Relaxed structures from a DFT study of interstitial Mg at the threading edge (a-type) dislocation in GaN (P63mc)

They can include metastable forms and reference structures, such as a clean host or a free molecule. Learned potentials proposed many of the starting structures, and made any amorphous part.

The defect in the dipole's cell (Ga340MgN340), relaxed in r2SCAN:
681
Lattice="27.1054 0 -0.0001 1.511 27.6512 -0.0001 0 0 10.3674" pbc="T T T"
Ga 9.041 16.008 -0.001
Ga 13.648 18.6 -0.001
Ga 1.321 18.68 -0.001
Ga 10.599 18.746 0.001
Ga 4.4 18.795 0
Ga 7.506 18.815 0
Ga 15.371 21.316 0
Ga 26.698 21.366 0
Ga 2.733 21.505 0
Ga 12.256 21.463 0
Ga 5.912 21.568 -0.001
Ga 9.094 21.552 0
Ga 17.459 23.914 0.002
Ga 24.614 23.938 0.002
Ga 14.092 24.105 0
Ga 27.999 24.131 0
Ga 15.929 26.672 0
Ga 26.152 26.68 -0.001
Ga 2.456 26.862 -0.001
Ga 12.54 26.856 -0.001
Ga 21.025 20.399 0.361
N 2.092 7.361 1.949
N 5.212 7.795 1.948
N 6.78 7.806 1.949
N 17.978 9.815 1.943
N 21.077 9.782 1.943
N 14.906 9.95 1.945
N 24.168 9.86 1.942
N 11.878 10.14 1.943
N 27.21 10.051 1.941
N 3.035 10.373 1.921
N 8.943 10.414 1.921
N 5.988 10.647 1.897
N 19.525 12.562 1.934
N 22.573 12.584 1.933
N 16.501 12.7 1.94
N 25.583 12.772 1.937
N 13.507 12.908 1.942
N 1.438 13.061 1.934
N 10.532 13.13 1.936
N 4.439 13.289 1.927
N 7.527 13.31 1.927
N 21.036 15.291 1.912
N 18.041 15.425 1.932
N 24.026 15.471 1.931
N 15.075 15.676 1.941
N 26.981 15.776 1.937
N 12.081 15.874 1.941
N 2.892 15.985 1.937
N 9.055 16.027 1.938
N 5.972 16.065 1.937
N 19.579 18.084 1.917
N 22.478 18.105 1.915
N 16.675 18.431 1.938
N 25.38 18.491 1.936
N 13.664 18.619 1.943
N 1.304 18.695 1.941
N 4.394 18.802 1.943
N 7.509 18.822 1.944
N 10.611 18.758 1.944
N 19.521 1.523 1.961
N 16.191 1.583 1.965
N 22.859 1.572 1.965
N 26.255 1.733 1.962
N 12.814 1.75 1.962
N 2.563 1.921 1.964
N 9.418 1.934 1.965
N 5.995 2.098 1.971
N 17.883 4.275 1.957
N 21.164 4.262 1.957
N 24.471 4.336 1.958
N 14.588 4.37 1.959
N 0.73 4.5 1.96
N 11.242 4.537 1.961
N 4.168 4.713 1.969
N 7.817 4.731 1.97
N 19.524 7.009 1.951
N 22.731 7.031 1.951
N 16.325 7.072 1.952
N 25.953 7.145 1.952
N 13.122 7.21 1.953
N 9.892 7.411 1.95
N 18.503 21.147 1.967
N 23.549 21.172 1.967
N 15.422 21.311 1.956
N 26.647 21.355 1.955
N 2.716 21.495 1.952
N 9.1 21.547 1.952
N 12.275 21.458 1.953
N 5.91 21.561 1.951
N 17.48 23.884 1.975
N 24.591 23.901 1.974
N 14.105 24.076 1.962
N 27.987 24.097 1.961
N 4.214 24.239 1.958
N 10.791 24.225 1.959
N 7.506 24.283 1.958
N 19.347 26.445 1.974
N 22.718 26.445 1.974
N 15.926 26.641 1.964
N 26.155 26.642 1.964
N 2.455 26.828 1.962
N 12.542 26.827 1.962
N 5.835 26.983 1.964
N 9.175 26.982 1.964
N 21.031 23.585 2.066
Ga 19.763 19.876 2.532
Ga 22.292 19.897 2.531
Ga 17.852 0.657 2.588
Ga 21.191 0.657 2.588
Ga 14.469 0.829 2.591
Ga 24.589 0.827 2.591
Ga 0.892 1.012 2.592
Ga 11.08 1.013 2.592
Ga 4.31 1.184 2.589
Ga 7.678 1.185 2.589
Ga 16.219 3.431 2.59
Ga 19.521 3.369 2.589
Ga 22.829 3.417 2.59
Ga 12.882 3.589 2.59
Ga 26.185 3.569 2.59
Ga 2.483 3.758 2.594
Ga 9.498 3.775 2.594
Ga 5.995 3.975 2.595
Ga 17.91 6.116 2.59
Ga 21.134 6.102 2.589
Ga 14.688 6.213 2.589
Ga 24.371 6.175 2.589
Ga 0.527 6.333 2.588
Ga 11.45 6.376 2.588
Ga 3.818 6.533 2.59
Ga 8.175 6.554 2.591
Ga 19.52 8.845 2.592
Ga 16.403 8.911 2.592
Ga 22.648 8.866 2.592
Ga 25.756 8.979 2.593
Ga 13.323 9.051 2.593
Ga 1.701 9.184 2.594
Ga 10.291 9.242 2.594
Ga 4.611 9.55 2.587
Ga 7.378 9.566 2.586
Ga 17.978 11.644 2.592
Ga 21.057 11.607 2.591
Ga 24.131 11.688 2.591
Ga 14.941 11.791 2.592
Ga 27.155 11.89 2.59
Ga 11.943 11.989 2.59
Ga 3.01 12.191 2.589
Ga 8.972 12.234 2.589
Ga 5.989 12.401 2.589
Ga 19.509 14.373 2.588
Ga 22.577 14.394 2.587
Ga 16.488 14.529 2.591
Ga 25.592 14.6 2.59
Ga 13.514 14.755 2.589
Ga 1.447 14.891 2.589
Ga 10.523 14.961 2.59
Ga 4.452 15.091 2.591
Ga 7.507 15.113 2.592
Ga 21.036 17.062 2.591
Ga 18.028 17.235 2.592
Ga 24.041 17.28 2.591
Ga 15.104 17.522 2.588
Ga 26.962 17.612 2.588
Ga 12.096 17.711 2.59
Ga 2.878 17.807 2.591
Ga 5.958 17.885 2.591
Ga 9.045 17.85 2.591
Ga 16.887 20.261 2.61
Ga 25.175 20.314 2.61
Ga 1.171 20.52 2.594
Ga 13.802 20.453 2.593
Ga 4.331 20.63 2.591
Ga 10.665 20.589 2.591
Ga 7.503 20.651 2.591
Ga 19.15 22.932 2.6
Ga 22.914 22.952 2.6
Ga 15.729 23.133 2.587
Ga 26.35 23.173 2.587
Ga 2.585 23.324 2.588
Ga 12.409 23.29 2.588
Ga 5.872 23.395 2.589
Ga 9.135 23.382 2.589
Ga 21.031 25.497 2.594
Ga 17.589 25.72 2.588
Ga 24.482 25.734 2.588
Ga 14.192 25.908 2.591
Ga 27.899 25.926 2.591
Ga 4.176 26.077 2.589
Ga 7.505 26.125 2.589
Ga 10.828 26.066 2.589
N 20.233 19.882 4.445
N 21.824 19.895 4.445
N 17.914 6.124 4.543
N 21.128 6.111 4.543
N 14.712 6.215 4.542
N 24.347 6.183 4.541
N 0.446 6.327 4.538
N 11.535 6.364 4.539
N 3.56 6.493 4.518
N 8.438 6.512 4.519
N 19.517 8.843 4.536
N 16.405 8.904 4.536
N 22.642 8.864 4.535
N 13.342 9.038 4.535
N 25.739 8.97 4.533
N 1.661 9.166 4.529
N 10.333 9.22 4.53
N 4.539 9.536 4.498
N 7.453 9.552 4.499
N 17.97 11.633 4.531
N 21.056 11.599 4.53
N 24.138 11.677 4.529
N 14.937 11.778 4.533
N 27.158 11.879 4.53
N 11.94 11.971 4.533
N 3.006 12.187 4.52
N 8.978 12.228 4.521
N 5.99 12.366 4.509
N 19.503 14.358 4.52
N 22.584 14.38 4.52
N 16.489 14.525 4.528
N 25.593 14.597 4.527
N 13.509 14.738 4.533
N 1.451 14.882 4.528
N 10.518 14.95 4.53
N 4.457 15.075 4.525
N 7.5 15.096 4.525
N 21.038 17.032 4.505
N 18.076 17.251 4.517
N 23.997 17.298 4.516
N 15.129 17.509 4.533
N 26.938 17.604 4.53
N 12.105 17.7 4.536
N 2.87 17.799 4.533
N 9.043 17.84 4.535
N 5.953 17.878 4.534
N 13.868 20.444 4.548
N 28.213 20.516 4.546
N 4.311 20.631 4.544
N 10.684 20.586 4.544
N 7.501 20.652 4.543
N 5.868 23.405 4.549
N 9.137 23.39 4.549
N 17.845 0.691 4.557
N 21.198 0.693 4.557
N 14.467 0.853 4.555
N 24.59 0.857 4.554
N 0.891 1.04 4.555
N 11.081 1.036 4.556
N 4.314 1.216 4.559
N 7.673 1.214 4.559
N 19.52 3.39 4.551
N 22.829 3.441 4.55
N 16.218 3.451 4.551
N 12.889 3.605 4.551
N 26.177 3.59 4.55
N 2.47 3.773 4.558
N 9.512 3.786 4.558
N 5.995 4.035 4.57
N 17.087 20.241 4.555
N 24.98 20.298 4.555
N 19.175 22.935 4.585
N 22.891 22.958 4.584
N 15.752 23.132 4.554
N 26.328 23.176 4.553
N 2.574 23.335 4.55
N 12.419 23.297 4.551
N 21.032 25.57 4.585
N 17.591 25.741 4.558
N 24.481 25.759 4.558
N 14.194 25.927 4.555
N 27.896 25.949 4.555
N 4.177 26.101 4.554
N 7.505 26.143 4.553
N 10.825 26.086 4.555
Ga 4.885 7.713 5.083
Ga 7.111 7.728 5.084
Ga 19.521 1.544 5.182
Ga 16.19 1.608 5.181
Ga 22.859 1.599 5.181
Ga 12.819 1.771 5.181
Ga 26.249 1.759 5.181
Ga 2.557 1.943 5.181
Ga 9.425 1.953 5.181
Ga 5.995 2.13 5.178
Ga 17.884 4.286 5.179
Ga 21.161 4.275 5.179
Ga 14.595 4.382 5.178
Ga 24.463 4.353 5.178
Ga 0.709 4.512 5.175
Ga 11.264 4.545 5.175
Ga 4.121 4.739 5.181
Ga 7.866 4.755 5.182
Ga 19.523 7.011 5.179
Ga 22.717 7.034 5.179
Ga 16.336 7.071 5.179
Ga 25.908 7.146 5.177
Ga 13.168 7.206 5.176
Ga 1.945 7.351 5.177
Ga 10.043 7.399 5.177
Ga 17.974 9.806 5.182
Ga 21.073 9.774 5.182
Ga 14.911 9.938 5.182
Ga 24.163 9.851 5.183
Ga 27.194 10.042 5.182
Ga 11.895 10.125 5.181
Ga 3.013 10.371 5.176
Ga 8.969 10.411 5.176
Ga 5.99 10.57 5.165
Ga 19.518 12.547 5.184
Ga 22.579 12.569 5.183
Ga 16.493 12.689 5.182
Ga 25.59 12.762 5.181
Ga 13.498 12.889 5.181
Ga 1.447 13.052 5.18
Ga 10.525 13.118 5.181
Ga 4.454 13.26 5.18
Ga 7.514 13.281 5.18
Ga 21.037 15.264 5.191
Ga 18.046 15.42 5.181
Ga 24.024 15.466 5.181
Ga 15.068 15.657 5.182
Ga 26.991 15.762 5.182
Ga 12.073 15.857 5.183
Ga 2.902 15.968 5.183
Ga 9.044 16.01 5.183
Ga 5.971 16.051 5.182
Ga 19.636 18.103 5.184
Ga 22.425 18.123 5.185
Ga 16.706 18.409 5.192
Ga 25.353 18.473 5.192
Ga 13.681 18.601 5.186
Ga 1.289 18.681 5.186
Ga 10.612 18.745 5.185
Ga 4.387 18.795 5.184
Ga 7.506 18.815 5.184
Ga 18.791 21.13 5.196
Ga 23.269 21.156 5.196
Ga 15.527 21.299 5.182
Ga 26.547 21.347 5.182
Ga 2.681 21.497 5.182
Ga 9.107 21.548 5.182
Ga 12.311 21.455 5.182
Ga 5.9 21.564 5.182
Ga 21.032 23.695 5.225
Ga 17.498 23.902 5.191
Ga 24.574 23.924 5.191
Ga 14.12 24.087 5.183
Ga 27.971 24.113 5.183
Ga 10.795 24.238 5.182
Ga 4.209 24.255 5.182
Ga 7.505 24.296 5.182
Ga 19.342 26.485 5.187
Ga 22.723 26.488 5.187
Ga 15.933 26.665 5.185
Ga 26.148 26.671 5.185
Ga 12.545 26.848 5.183
Ga 2.45 26.854 5.183
Ga 5.837 27.006 5.181
Ga 9.172 27.003 5.181
N 19.521 1.522 7.148
N 16.189 1.586 7.146
N 22.861 1.575 7.146
N 26.255 1.733 7.145
N 12.813 1.751 7.146
N 2.564 1.921 7.147
N 9.418 1.934 7.148
N 17.883 4.275 7.141
N 21.164 4.262 7.141
N 24.472 4.337 7.141
N 14.587 4.371 7.142
N 0.73 4.5 7.144
N 11.242 4.537 7.145
N 19.524 7.01 7.135
N 22.731 7.032 7.135
N 16.325 7.072 7.136
N 25.953 7.146 7.135
N 13.122 7.21 7.136
N 2.092 7.361 7.132
N 9.892 7.412 7.134
N 5.212 7.795 7.131
N 6.78 7.806 7.132
N 17.978 9.817 7.127
N 21.077 9.783 7.126
N 24.168 9.861 7.126
N 14.906 9.95 7.128
N 11.878 10.14 7.126
N 27.21 10.052 7.123
N 3.036 10.372 7.104
N 8.943 10.414 7.105
N 5.988 10.647 7.081
N 19.525 12.567 7.119
N 22.572 12.589 7.118
N 16.501 12.701 7.122
N 25.583 12.773 7.119
N 13.506 12.908 7.125
N 1.438 13.061 7.117
N 10.531 13.13 7.119
N 4.439 13.289 7.11
N 7.527 13.309 7.111
N 21.036 15.307 7.112
N 18.041 15.428 7.111
N 24.027 15.473 7.109
N 15.073 15.675 7.125
N 26.983 15.775 7.121
N 12.081 15.874 7.124
N 2.892 15.985 7.12
N 9.055 16.027 7.121
N 5.972 16.065 7.121
N 19.567 18.128 7.09
N 22.491 18.148 7.091
N 16.667 18.426 7.123
N 25.389 18.486 7.122
N 13.664 18.617 7.126
N 1.305 18.693 7.125
N 4.394 18.802 7.126
N 7.509 18.822 7.127
N 10.61 18.757 7.127
N 18.56 21.117 7.108
N 23.492 21.142 7.108
N 15.437 21.309 7.121
N 26.632 21.354 7.12
N 2.711 21.495 7.129
N 9.101 21.547 7.132
N 12.28 21.458 7.13
N 5.909 21.561 7.132
N 24.607 23.901 7.149
N 14.102 24.075 7.142
N 27.99 24.096 7.141
N 4.215 24.239 7.141
N 10.791 24.225 7.141
N 7.506 24.283 7.141
N 15.924 26.641 7.148
N 26.157 26.643 7.147
N 2.456 26.828 7.144
N 12.541 26.827 7.145
N 5.835 26.982 7.147
N 9.175 26.982 7.147
N 5.995 2.098 7.154
N 4.168 4.712 7.152
N 7.817 4.73 7.153
N 21.031 23.616 7.217
N 17.464 23.883 7.15
N 19.334 26.454 7.152
N 22.73 26.455 7.151
Ga 21.036 17.11 7.747
Ga 17.846 0.663 7.779
Ga 21.197 0.663 7.779
Ga 14.467 0.829 7.775
Ga 24.59 0.828 7.775
Ga 0.893 1.012 7.775
Ga 11.08 1.014 7.775
Ga 4.31 1.184 7.772
Ga 7.678 1.185 7.772
Ga 16.218 3.433 7.774
Ga 19.521 3.371 7.774
Ga 22.83 3.419 7.774
Ga 12.881 3.59 7.774
Ga 26.185 3.569 7.774
Ga 2.483 3.759 7.778
Ga 9.498 3.775 7.777
Ga 5.995 3.975 7.778
Ga 17.91 6.117 7.774
Ga 21.134 6.103 7.773
Ga 14.687 6.213 7.773
Ga 24.372 6.176 7.773
Ga 0.527 6.334 7.772
Ga 11.45 6.376 7.772
Ga 3.818 6.533 7.773
Ga 8.175 6.554 7.774
Ga 19.52 8.846 7.775
Ga 16.403 8.912 7.776
Ga 22.648 8.868 7.775
Ga 25.755 8.98 7.776
Ga 13.323 9.051 7.776
Ga 1.7 9.184 7.777
Ga 10.291 9.242 7.777
Ga 4.611 9.55 7.77
Ga 7.378 9.566 7.77
Ga 17.978 11.647 7.775
Ga 21.057 11.61 7.774
Ga 24.131 11.691 7.774
Ga 14.942 11.791 7.774
Ga 27.154 11.891 7.772
Ga 11.943 11.989 7.773
Ga 3.01 12.191 7.773
Ga 8.972 12.234 7.773
Ga 5.989 12.401 7.773
Ga 19.507 14.382 7.772
Ga 22.578 14.403 7.771
Ga 16.489 14.532 7.77
Ga 25.591 14.602 7.769
Ga 13.513 14.754 7.773
Ga 1.448 14.89 7.773
Ga 10.523 14.961 7.773
Ga 4.452 15.091 7.775
Ga 7.507 15.113 7.775
Ga 18.041 17.248 7.759
Ga 24.029 17.292 7.759
Ga 15.101 17.52 7.775
Ga 26.965 17.609 7.776
Ga 12.095 17.711 7.774
Ga 2.879 17.808 7.775
Ga 5.958 17.885 7.774
Ga 9.045 17.851 7.774
Ga 19.888 19.939 7.78
Ga 22.167 19.959 7.779
Ga 16.911 20.257 7.755
Ga 25.151 20.311 7.756
Ga 1.164 20.521 7.765
Ga 13.809 20.454 7.765
Ga 4.329 20.63 7.77
Ga 10.667 20.589 7.77
Ga 7.503 20.652 7.771
Ga 19.08 22.89 7.808
Ga 22.985 22.913 7.808
Ga 15.716 23.128 7.774
Ga 26.363 23.168 7.774
Ga 2.588 23.323 7.77
Ga 12.406 23.289 7.77
Ga 5.872 23.394 7.771
Ga 9.135 23.381 7.771
Ga 21.032 25.549 7.796
Ga 17.585 25.719 7.777
Ga 24.487 25.734 7.777
Ga 14.19 25.908 7.773
Ga 27.901 25.926 7.773
Ga 4.176 26.077 7.772
Ga 7.505 26.125 7.771
Ga 10.827 26.066 7.772
N 17.834 0.708 9.744
N 21.209 0.71 9.744
N 14.463 0.86 9.738
N 24.594 0.865 9.737
N 0.894 1.046 9.738
N 11.078 1.042 9.739
N 4.315 1.219 9.743
N 7.672 1.218 9.743
N 19.52 3.394 9.735
N 22.832 3.447 9.734
N 16.215 3.457 9.735
N 12.887 3.608 9.734
N 26.179 3.593 9.734
N 2.471 3.776 9.741
N 9.511 3.788 9.742
N 17.914 6.125 9.727
N 21.128 6.113 9.727
N 14.711 6.216 9.726
N 24.347 6.185 9.725
N 0.446 6.327 9.721
N 11.534 6.364 9.722
N 3.561 6.492 9.701
N 8.438 6.512 9.702
N 19.517 8.843 9.72
N 16.405 8.903 9.72
N 22.642 8.864 9.719
N 13.339 9.035 9.718
N 25.739 8.97 9.716
N 1.664 9.163 9.712
N 10.332 9.218 9.713
N 4.541 9.534 9.682
N 7.453 9.551 9.682
N 17.97 11.632 9.714
N 21.056 11.6 9.713
N 24.137 11.676 9.713
N 14.93 11.768 9.716
N 27.166 11.869 9.713
N 11.936 11.967 9.716
N 3.01 12.183 9.703
N 8.977 12.226 9.704
N 5.991 12.363 9.692
N 19.5 14.363 9.706
N 22.587 14.384 9.705
N 16.465 14.499 9.709
N 25.618 14.57 9.707
N 13.496 14.728 9.716
N 1.465 14.872 9.711
N 10.512 14.945 9.713
N 4.463 15.071 9.708
N 7.5 15.093 9.709
N 21.037 17.077 9.68
N 17.991 17.19 9.691
N 24.081 17.236 9.69
N 15.08 17.489 9.718
N 26.987 17.584 9.716
N 12.081 17.693 9.719
N 2.892 17.791 9.716
N 9.036 17.837 9.718
N 5.959 17.874 9.717
N 19.579 19.827 9.731
N 22.48 19.854 9.73
N 16.795 20.231 9.706
N 25.267 20.29 9.705
N 13.766 20.442 9.721
N 1.206 20.514 9.72
N 4.341 20.629 9.723
N 10.651 20.584 9.724
N 7.5 20.651 9.724
N 15.693 23.143 9.744
N 26.387 23.189 9.742
N 2.596 23.342 9.734
N 12.396 23.304 9.735
N 5.873 23.409 9.732
N 9.131 23.394 9.732
N 21.033 25.655 9.732
N 17.582 25.754 9.744
N 24.491 25.774 9.743
N 14.185 25.939 9.738
N 27.906 25.963 9.737
N 4.182 26.108 9.737
N 7.505 26.148 9.736
N 10.821 26.093 9.738
N 5.995 4.037 9.754
N 19.001 22.861 9.752
N 23.067 22.893 9.75
Ga 4.886 7.711 10.267
Ga 7.111 7.727 10.268
Ga 5.991 10.569 10.348
Mg 21.033 23.662 10.327
Ga 19.521 1.546 10.361
Ga 16.187 1.613 10.365
Ga 22.862 1.605 10.365
Ga 12.816 1.775 10.365
Ga 26.251 1.762 10.365
Ga 2.558 1.947 10.365
Ga 9.423 1.956 10.365
Ga 5.995 2.133 10.362
Ga 17.883 4.287 10.362
Ga 21.162 4.276 10.362
Ga 14.593 4.384 10.361
Ga 24.464 4.355 10.361
Ga 0.71 4.513 10.359
Ga 11.262 4.546 10.359
Ga 4.122 4.739 10.365
Ga 7.866 4.756 10.366
Ga 19.523 7.011 10.363
Ga 22.718 7.034 10.362
Ga 16.336 7.071 10.362
Ga 25.908 7.146 10.36
Ga 13.167 7.205 10.36
Ga 1.946 7.35 10.361
Ga 10.043 7.398 10.361
Ga 17.975 9.805 10.366
Ga 21.073 9.774 10.366
Ga 24.163 9.85 10.366
Ga 14.908 9.933 10.366
Ga 27.197 10.036 10.366
Ga 11.894 10.123 10.365
Ga 3.015 10.368 10.36
Ga 8.968 10.41 10.36
Ga 19.519 12.548 10.366
Ga 22.578 12.57 10.366
Ga 16.485 12.674 10.366
Ga 25.599 12.747 10.365
Ga 13.493 12.883 10.364
Ga 1.452 13.045 10.363
Ga 10.523 13.115 10.364
Ga 4.456 13.258 10.363
Ga 7.515 13.279 10.364
Ga 21.038 15.282 10.354
Ga 18.015 15.386 10.365
Ga 24.056 15.432 10.365
Ga 15.052 15.645 10.364
Ga 27.006 15.75 10.363
Ga 12.065 15.853 10.366
Ga 2.91 15.964 10.366
Ga 5.974 16.049 10.366
Ga 19.533 18.023 10.354
Ga 22.528 18.046 10.352
Ga 16.645 18.4 10.36
Ga 25.412 18.464 10.36
Ga 18.368 21.135 10.364
Ga 23.685 21.168 10.364
Ga 10.784 24.246 10.366
Ga 4.219 24.263 10.366
Ga 7.505 24.301 10.366
Ga 19.363 26.49 10.361
Ga 22.703 26.493 10.36
Ga 5.839 27.01 10.365
Ga 9.17 27.008 10.365
